Relaxed structures: amorphous Si76N24 at 2.412 g/cm³

A learned potential made each cell by melting and quenching, and DFT then relaxed it at 0 K.

A cell of the glass, at a fixed density (24 N and 76 Si atoms), relaxed in r2SCAN+rVV10:
100
Lattice="11.9369 0 0 0 11.9369 0 0 0 11.9369" pbc="T T T"
N 7.973 1.056 0.072
Si 4.114 4.975 0.105
N 5.175 1.34 0.168
Si 6.215 5.998 0.188
Si 8.438 11.297 0.327
Si 8.879 2.471 0.498
Si 3.503 10.157 0.625
N 7.036 10.271 0.644
N 6.417 7.613 0.85
Si 11.245 10.618 0.804
Si 7.727 4.442 1.178
N 2.794 1.033 1.513
Si 0.794 5.136 1.545
N 9.695 11.249 1.504
Si 4.507 0.735 1.618
Si 9.363 6.148 1.632
Si 11.77 3.015 1.692
N 4.61 10.957 1.721
Si 1.347 9.713 1.875
Si 3.053 5.205 2.138
Si 6.247 10.552 2.143
Si 5.981 7.646 2.599
N 0.623 2.016 2.848
Si 3.63 7.395 2.833
N 7.253 11.816 2.759
Si 1.817 0.726 2.922
Si 9.478 2.579 2.898
Si 11.268 6.136 3.01
Si 8.974 11.572 3.039
Si 7.178 3.252 3.143
N 1.392 11.013 3.108
Si 6.132 1.171 3.244
N 6.186 9.284 3.289
Si 8.011 6.834 3.464
Si 0.713 8.03 3.582
N 9.645 1.057 3.777
N 9.3 10.24 4.041
Si 10.258 4.409 4.335
Si 2.725 4.526 4.346
Si 1.21 2.661 4.411
N 2.335 1.285 4.49
Si 0.721 10.227 4.538
Si 8.627 8.748 4.571
Si 2.347 6.89 4.924
Si 5.873 9.671 4.997
Si 5.597 0.18 5.33
Si 10.493 10.395 5.32
Si 6.635 3.706 5.389
Si 8.319 5.361 5.359
Si 9.576 1.299 5.508
N 7.344 9.069 5.742
Si 3.483 1.191 5.819
Si 11.323 2.961 5.848
Si 4.277 3.5 5.789
Si 3.801 8.706 5.941
Si 7.305 1.607 6.286
Si 10.205 8.234 6.324
N 10.047 11.764 6.267
Si 1.943 10.049 6.481
Si 1.277 6.307 7.058
Si 8.19 8.908 7.284
Si 0.39 8.445 7.403
Si 9.416 5.446 7.484
Si 11.593 4.578 7.556
Si 9.668 11.678 7.947
Si 2.09 0.262 7.971
Si 4.476 7.869 8.022
Si 3.964 3.882 8.063
N 8.528 10.352 8.19
Si 3.138 5.99 8.409
Si 7.996 1.24 8.502
Si 8.412 3.56 8.613
Si 6.631 7.977 8.803
Si 11.802 11.762 8.948
Si 6.133 3.91 9.05
Si 2.281 2.53 9.222
Si 0.165 9.519 9.448
N 7.013 0.238 9.671
Si 7.763 10.561 9.7
Si 0.262 3.875 9.794
Si 9.014 5.63 9.783
Si 2.38 10.497 9.796
Si 6.756 5.981 9.907
N 6.807 9.172 10.091
Si 3.638 8.557 10.16
N 5.952 2.756 10.336
Si 2.673 6.428 10.661
N 2.961 2.118 10.788
N 9.063 10.557 10.838
Si 6.548 1.273 11.022
Si 10.371 9.353 11.013
Si 11.933 0.467 11.265
Si 4.492 2.738 11.3
Si 0.444 5.838 11.257
N 2.842 11.223 11.326
Si 10.993 2.555 11.428
Si 10.187 6.942 11.394
N 4.507 9.134 11.587
Si 6.233 9.003 11.717
Si 2.256 0.856 11.76

A cell of the glass, at a fixed density (24 N and 76 Si atoms), relaxed in r2SCAN+rVV10:
100
Lattice="11.9369 0 0 0 11.9369 0 0 0 11.9369" pbc="T T T"
Si 8.323 0.779 0.016
Si 3.297 4.552 0.124
Si 2.526 10.226 0.194
Si 5.588 1.324 0.353
Si 3.609 6.831 0.52
N 10.579 7.27 0.65
Si 5.597 8.104 0.718
N 8.567 9.281 0.688
Si 1.898 0.483 0.766
Si 8.852 7.504 0.752
N 9.613 0.15 0.975
Si 1.082 4.604 0.953
N 7.068 0.949 1.19
Si 10.983 1.181 1.278
N 9.031 3.897 1.34
N 0.335 0.091 1.447
Si 4.364 2.975 1.523
Si 7.702 5.075 1.575
Si 9.29 10.513 1.758
Si 11.371 8.093 2.009
Si 1.804 8.825 2.008
N 8.445 6.556 2.206
N 10.762 9.752 2.231
Si 2.549 1.885 2.547
Si 2.338 6.396 2.471
Si 0.321 10.641 2.516
N 11.008 2.351 2.615
Si 0.601 3.261 2.791
Si 5.861 4.216 2.831
Si 7.404 0.684 2.852
Si 9.507 3.194 2.859
N 8.213 11.044 3.046
Si 5.646 8.105 3.11
Si 4.549 6.06 3.377
N 10.951 7.122 3.394
N 8.413 1.975 3.482
Si 3.7 9.41 3.531
Si 9.408 6.305 3.598
N 9.526 4.574 3.972
Si 5.408 0.787 4.323
Si 3.04 0.494 4.358
Si 8.133 10.385 4.672
Si 1.021 11.088 4.721
Si 0.572 4.6 4.767
Si 5.859 3.068 4.875
Si 11.808 6.948 4.933
N 8.665 7.05 4.97
Si 7.372 8.21 4.958
Si 7.997 2.308 5.166
Si 4.048 6.086 5.629
Si 9.475 3.951 5.673
Si 3.39 8.418 5.678
Si 1.113 8.873 5.883
Si 6.237 11.234 5.881
Si 11.649 0.589 6.023
Si 2.459 4.464 6.007
Si 2.847 2.111 6.137
Si 11.496 2.998 6.226
Si 9.83 7.2 6.314
Si 9.744 11.153 6.315
Si 5.37 4.452 6.708
Si 7.95 0.634 6.779
Si 4.787 9.718 7.073
Si 6.52 8.096 7.344
Si 9.082 5.351 7.509
Si 1.271 1.168 7.651
Si 4.532 2.45 7.728
Si 9.947 9.203 7.662
Si 6.83 5.759 7.929
Si 0.27 8.763 8.163
Si 1.974 4.881 8.271
Si 6.609 1.572 8.44
N 2.374 0.2 8.57
Si 0.376 3.158 8.639
Si 3.442 10.755 8.791
Si 0.351 6.477 8.921
Si 7.919 9.191 8.926
Si 10.63 4.783 9.169
Si 7.29 11.46 9.196
N 3.819 2.522 9.365
Si 3.722 4.235 9.807
Si 3.055 1.072 9.931
Si 1.862 9.449 9.857
Si 6.112 4.947 10.014
N 4.22 11.646 10.106
Si 6.846 2.668 10.505
N 0.544 6.657 10.672
N 7.845 11.458 10.842
N 10.269 4.828 10.92
N 8.497 2.303 11.085
Si 0.677 2.745 11.091
Si 1.92 7.582 11.116
N 1.892 1.419 11.202
Si 7.565 9.77 11.283
Si 9.718 3.372 11.747
Si 6.965 6.37 11.709
N 5.869 9.635 11.732
Si 4.719 10.995 11.654
Si 11.381 5.924 11.808
N 11.085 2.258 11.855

A cell of the glass, at a fixed density (24 N and 76 Si atoms), relaxed in r2SCAN+rVV10:
100
Lattice="11.9369 0 0 0 11.9369 0 0 0 11.9369" pbc="T T T"
Si 10.544 4.929 0.018
Si 8.48 6.056 0.175
N 5.857 10.914 0.329
N 4.137 1.282 0.429
Si 11.6 8.25 0.428
Si 0.527 6.153 0.467
Si 2.025 3.734 0.645
Si 7.994 1.831 0.72
Si 4.242 11.488 0.683
N 4.129 6.517 0.916
Si 10.962 11.242 1.183
Si 4.74 8.123 1.287
Si 7.181 11.623 1.251
N 3.574 3.867 1.435
Si 11.524 3.322 1.486
Si 8.914 9.971 1.454
Si 1.034 9.861 1.551
Si 10.111 1.397 1.787
Si 4.286 2.317 1.837
N 6.203 4.697 2.017
Si 4.556 5.221 1.997
Si 6.548 2.995 2.288
Si 7.525 5.847 2.253
N 4.002 11.18 2.412
Si 3.221 9.589 2.535
Si 0.721 6.171 2.818
Si 11.55 8.245 2.763
Si 6.399 7.772 2.987
N 3.327 1.767 3.185
Si 11.226 4.399 3.546
N 4.184 5.678 3.63
Si 7.803 9.501 3.621
Si 6.979 11.737 3.645
Si 3.967 0.26 3.825
Si 9.081 0.965 3.909
Si 8.999 5.027 3.94
Si 2.506 5.366 4.034
Si 2.397 2.97 4.156
Si 7.923 2.951 4.304
N 5.607 0.518 4.569
Si 10.976 9.535 4.612
Si 5.329 6.56 4.688
Si 2.887 9.627 4.835
Si 0.114 2.579 4.932
N 2.978 11.403 5.036
Si 10.889 0.123 5.157
Si 0.937 8.647 5.614
Si 8.965 8.718 5.56
Si 8.922 6.36 5.929
Si 2.115 6.548 6.043
Si 3.587 2.871 6.093
Si 4.015 7.987 6.064
Si 5.408 1.301 6.196
Si 6.707 5.522 6.491
N 0.001 3.181 6.646
Si 7.577 3.284 6.612
Si 2.934 0.046 6.677
N 2.442 1.702 6.834
N 10.266 5.803 6.981
N 4.603 0.109 7.166
N 6.532 2.08 7.334
Si 10.607 4.125 7.278
N 9.152 3.188 7.416
Si 3.095 4.824 7.418
Si 10.516 11.165 7.367
Si 0.683 9.915 7.557
Si 1.247 2.536 7.701
Si 8.48 9.772 7.724
N 2.003 11.075 7.818
Si 5.087 5.841 8.191
Si 4.536 8.128 8.369
N 2.064 3.903 8.508
Si 10.709 6.544 8.567
N 0.724 1.409 8.888
Si 4.926 11.926 8.876
Si 11.01 0.792 9.046
Si 6.132 1.977 9.113
Si 9.575 2.601 9.057
Si 0.648 8.081 9.059
Si 6.009 9.809 9.129
Si 1.879 0.139 9.261
Si 9.094 8.151 9.367
N 3.474 0.588 9.71
Si 11.088 4.411 9.737
N 4.836 2.946 9.946
Si 1.437 3.98 10.094
Si 2.833 8.164 10.074
Si 5.134 4.693 10.197
Si 7.464 5.095 10.242
Si 10.947 9.097 10.345
Si 7.833 2.779 10.5
N 1.27 11.251 10.62
Si 3.686 1.934 10.784
Si 11.45 11.279 10.841
N 2.22 2.803 11.122
Si 3.479 6.134 11.27
N 1.862 5.25 11.506
Si 6.011 9.32 11.49
Si 2.389 10.218 11.505
Si 8.234 8.366 11.642

A cell of the glass, at a fixed density (24 N and 76 Si atoms), relaxed in r2SCAN+rVV10:
100
Lattice="11.9369 0 0 0 11.9369 0 0 0 11.9369" pbc="T T T"
Si 8.138 5.921 0.034
Si 6.308 10.964 0.207
Si 1.653 7.594 0.49
Si 2.33 9.864 0.502
Si 0.397 11.438 0.477
Si 11.255 4.57 0.579
Si 3.857 6.516 0.592
Si 6.52 7.448 0.57
Si 10.21 10.352 0.577
N 0.603 3.387 0.857
Si 8.203 2.051 1.06
Si 10.032 0.477 1.796
N 11.846 0.687 1.766
Si 9.383 6.489 1.97
Si 0.726 2.178 2.121
N 10.705 5.314 2.111
Si 3.449 3.516 2.176
Si 10.178 8.654 2.206
N 7.174 2.719 2.339
N 2.453 2.015 2.44
Si 5.225 7.284 2.501
Si 6.285 10.167 2.533
N 4.92 9.042 2.741
Si 3.243 9.549 2.666
Si 1.051 7.472 2.758
Si 5.523 2.728 3.005
N 1.182 5.774 3.328
N 11.519 8.248 3.298
N 4.931 1.127 3.387
N 11.838 3.029 3.362
Si 11.738 4.794 3.354
Si 8.472 9.697 3.447
N 2.925 11.058 3.406
Si 3.233 0.838 3.474
N 2.39 8.295 3.536
Si 2.809 5.178 3.794
Si 9.121 11.904 3.896
Si 7.7 2.571 4.016
Si 6.125 0.023 4.076
N 7.661 0.863 4.192
Si 8.313 6.534 4.193
N 6.214 3.256 4.568
N 9.132 3.274 4.576
Si 6.003 6.41 4.587
Si 10.813 2.892 4.717
Si 2.881 7.3 4.921
N 11.135 4.679 5.048
Si 11.265 8.524 5.035
N 2.58 0.842 5.086
Si 2.404 11.036 5.085
Si 9.347 4.861 5.35
Si 8.867 8.481 5.393
Si 0.2 10.562 5.705
Si 10.459 0.213 5.767
Si 5.574 4.328 5.767
Si 2.986 4.069 5.914
N 11.119 1.833 5.985
Si 4.836 7.796 6.052
Si 0.647 4.896 6.248
Si 0.873 7.235 6.318
Si 4.105 9.985 6.38
Si 5.97 11.335 6.369
Si 2.825 1.785 6.491
N 9.223 4.922 7.038
Si 7.774 9.736 7.175
N 6.407 4.164 7.365
Si 11.848 2.256 7.514
N 1.485 1.534 7.61
N 11.903 3.996 7.584
Si 4.807 1.079 7.684
Si 9.464 11.281 7.761
N 3.506 9.909 8.018
Si 11.786 10.523 8.033
Si 3.394 4.723 8.225
Si 7.884 4.688 8.152
Si 10.552 4.853 8.248
Si 4.329 6.873 8.163
Si 0.467 8.327 8.397
Si 5.285 3.31 8.527
Si 2.8 8.479 8.705
Si 1.463 0.198 8.76
Si 3.652 11.379 9.004
Si 10.885 6.834 9.36
Si 7.424 8.739 9.407
Si 10.62 1.618 9.487
Si 9.255 3.484 9.622
Si 8.477 6.647 9.703
Si 8.648 0.33 9.789
Si 5.149 8.171 10.034
Si 2.064 4.794 10.139
Si 0.621 1.015 10.69
Si 5.878 3.462 10.783
Si 4.26 10.249 10.995
Si 8.315 10.264 11.025
Si 0.37 6.151 11.087
Si 6.821 1.284 11.22
Si 1.606 2.978 11.403
N 5.063 7.261 11.504
Si 9.143 3.843 11.848
Si 3.816 4.151 11.829

A cell of the glass, at a fixed density (24 N and 76 Si atoms), relaxed in r2SCAN+rVV10:
100
Lattice="11.9369 0 0 0 11.9369 0 0 0 11.9369" pbc="T T T"
Si 2.85 4.85 0.097
Si 10.181 2.85 0.191
Si 11.28 8.184 0.172
Si 4.195 2.212 0.498
N 6.194 11.453 0.457
Si 9.867 5.071 0.569
Si 3.551 7.004 0.639
Si 6.227 9.792 0.907
Si 2.497 9.043 0.987
Si 1.859 1.931 1.093
Si 7.53 4.849 1.103
N 6.824 6.475 1.099
N 7.903 1.447 1.425
Si 6.483 0.542 1.851
N 5.095 1.621 1.87
Si 8.323 9.531 1.94
Si 9.592 1.524 1.999
Si 1.693 4.089 2
Si 11.113 11.572 2.014
Si 11.542 5.227 2.209
Si 4.325 9.68 2.357
Si 7.459 7.418 2.498
Si 11.546 7.521 2.566
Si 1.285 0.428 2.776
Si 3.757 7.209 2.956
Si 1.696 8.335 3.146
Si 6.828 4.386 3.371
Si 4.518 1.836 3.51
Si 3.235 11.317 3.772
Si 3.084 3.727 3.926
Si 10.044 10.321 3.915
Si 10.055 2.379 4.108
Si 4.796 5.411 4.077
Si 5.923 8.649 4.065
Si 6.522 11.054 4.065
Si 10.499 4.676 4.187
Si 8.533 6.108 4.264
Si 10.08 8.024 4.504
Si 0.181 1.342 4.65
Si 6.309 2.621 4.912
Si 1.846 9.752 5.02
Si 11.882 11.043 5.419
Si 8.47 11.26 5.465
Si 8.398 1.659 5.557
Si 4.75 11.61 5.58
Si 1.606 2.89 5.654
N 5.614 8.1 5.741
N 7.679 6.087 5.803
Si 5.95 6.362 5.91
Si 0.167 4.779 5.95
N 5.284 3.03 6.365
Si 4.204 1.688 6.69
N 2.472 1.966 6.875
Si 10.754 8.036 6.969
N 4.761 10.552 7.045
Si 2.397 8.507 7.069
Si 4.776 8.808 7.119
Si 0.772 6.718 7.228
Si 8.356 5.46 7.292
N 5.531 5.734 7.502
Si 8.802 2.729 7.635
Si 10.503 4.411 7.6
Si 11.352 10.298 7.555
Si 5.858 4.016 7.701
N 7.566 3.953 7.69
Si 9.121 11.028 7.915
N 4.643 1.148 8.274
Si 1.843 1.24 8.452
N 7.899 6.587 8.525
Si 4.312 11.426 8.492
N 5.557 8.297 8.634
N 2.544 11.524 8.706
Si 6.189 6.671 8.824
Si 1.512 10.069 8.763
Si 9.301 7.515 8.939
Si 0.146 5.35 9.14
Si 8.896 1.039 9.23
N 5.265 3.595 9.279
N 2.564 2.5 9.516
Si 4.277 2.223 9.558
Si 8.488 9.559 9.638
Si 11.384 0.871 9.77
Si 6.19 9.395 9.835
N 5.411 10.939 9.753
Si 1.617 3.85 10.219
N 5.834 6.035 10.423
N 7.569 1.067 10.461
Si 10.644 6.44 10.68
Si 6.026 0.225 10.837
Si 5.662 4.328 10.801
N 4.802 1.433 11.005
Si 1.046 9.622 11.172
Si 0.288 2.342 11.326
N 6.007 8.75 11.445
Si 11.306 11.184 11.604
Si 7.982 2.231 11.728
N 7.057 3.756 11.703
Si 5.717 7.082 11.819
Si 9.485 9.708 11.776
N 4.354 3.914 11.925

A cell of the glass, at a fixed density (24 N and 76 Si atoms), relaxed in r2SCAN+rVV10:
100
Lattice="11.9369 0 0 0 11.9369 0 0 0 11.9369" pbc="T T T"
Si 3.954 6.008 0.011
Si 9.532 9.869 0.136
Si 9.65 6.823 0.254
Si 5.929 7.348 0.389
N 11.095 10.56 0.519
N 8.373 11.045 0.578
N 9.282 8.38 0.98
Si 7.905 3.803 1.175
Si 0.106 5.287 1.276
Si 2.233 11.835 1.332
Si 3.915 2.814 1.456
N 0.357 3.545 1.468
N 10.431 5.836 1.482
N 2.625 1.583 1.617
Si 4.282 10.659 1.704
Si 2.84 5.646 2.137
Si 11.287 10.928 2.198
N 1.175 6.203 2.298
Si 8.362 11.502 2.268
Si 1.576 2.795 2.384
Si 6.089 3.042 2.383
N 2.898 3.925 2.388
Si 5.096 8.461 2.39
N 0.939 11.55 2.461
Si 9.374 5.013 2.643
Si 8.767 8.442 2.647
N 9.994 0.049 2.783
N 7.948 9.938 2.993
Si 6.915 1.098 3.287
Si 7.733 6.444 3.554
Si 4.288 6.656 3.594
Si 0.867 7.395 3.606
Si 11.032 8.965 3.576
Si 5.834 4.943 3.723
Si 5.06 11.704 3.676
N 0.858 2.1 3.755
Si 6.501 9.653 3.936
Si 1.163 0.392 4.017
Si 10.242 0.77 4.401
Si 2.686 8.78 4.383
Si 10.432 4.636 4.733
Si 11.591 2.674 4.904
N 11.704 11.843 4.973
Si 3.261 0.315 5.054
Si 8.109 0.985 5.382
Si 3.217 2.549 5.508
Si 11.582 6.575 5.458
Si 9.766 8.108 5.58
Si 11.61 10.283 5.719
Si 6.636 11.079 5.74
Si 5.022 4.002 5.78
Si 3.977 7.332 5.813
Si 7.874 6.79 5.856
Si 7.023 2.874 6.387
Si 8.724 4.624 6.384
Si 1.781 9.469 6.383
Si 1.197 2.913 6.736
Si 6.034 7.794 7.026
Si 3.75 5.418 7.245
Si 10.089 9.56 7.362
Si 2.891 11.256 7.438
Si 0.228 7.222 7.674
Si 5.375 11.507 7.662
N 1.528 8.385 7.751
Si 9.083 1.53 8.034
Si 1.374 1.034 8.158
Si 6.671 1.556 8.329
Si 1.713 4.595 8.322
N 10.803 8.173 8.271
Si 9.094 4.024 8.592
Si 6.451 9.586 8.578
Si 5.24 6.368 8.733
N 0.559 5.906 8.783
N 2.665 10.594 9.15
Si 11.151 0.658 9.337
Si 1.908 9.044 9.337
Si 8.587 10.461 9.265
N 2.488 1.377 9.544
Si 7.097 5.076 9.584
N 10.432 4.229 9.711
Si 10.868 8.49 9.946
Si 2.328 3.017 10.165
Si 6.312 2.993 10.206
Si 11.464 5.582 10.159
Si 3.672 7.602 10.205
N 0.428 9.355 10.259
N 9.553 9.515 10.403
Si 2.932 11.81 10.368
Si 10.519 2.628 10.545
Si 5.444 9.06 10.68
N 10.654 6.999 10.771
Si 0.178 10.898 11.075
Si 7.576 11.894 11.205
Si 4.278 3.704 11.256
Si 8.253 2.241 11.39
N 0.444 5.115 11.514
Si 5.144 11.296 11.48
N 1.723 11.514 11.632
Si 0.503 3.361 11.661
Si 7.615 5.779 11.789
